Relaxed crystal structures

B3C3N2 (P-6m2), relaxed in r2SCAN:
{"group": "P-6m2", "cell": {"a": 5.074, "c": 7.113}, "sites": [["B", "1c", "1/3", "2/3", 0], ["B", "1e", "2/3", "1/3", 0], ["C", "3j", 0.1592, 0.8408, 0], ["C", "3j", 0.8409, 0.1591, 0], ["N", "1d", "1/3", "2/3", 0.5], ["N", "3k", 0.8333, 0.1667, 0.5], ["B", "1b", 0, 0, 0.5], ["B", "3k", 0.5002, 0.4998, 0.5]]}

KB3CN2 (Cmcm), relaxed in r2SCAN:
{"group": "Cmcm", "cell": {"a": 7.739, "b": 4.467, "c": 10.537}, "sites": [["K", "4a", 0, 0, 0], ["C", "4c", 0, 0.3682, 0.25], ["B", "4c", 0, 0.7049, 0.25], ["B", "8g", 0.1696, 0.2011, 0.25], ["N", "8g", 0.1661, 0.8698, 0.25]]}

RbB4CN3 (Pmma), relaxed in r2SCAN:
{"group": "Pmma", "cell": {"a": 11.306, "b": 5.121, "c": 4.429}, "sites": [["Rb", "2a", 0, 0, 0], ["C", "2e", 0.25, 0, 0.3792], ["B", "2e", 0.25, 0, 0.7157], ["N", "2f", 0.25, 0.5, 0.3791], ["B", "2f", 0.25, 0.5, 0.7091], ["B", "4k", 0.25, 0.254, 0.2134], ["N", "4k", 0.25, 0.2541, 0.8801]]}
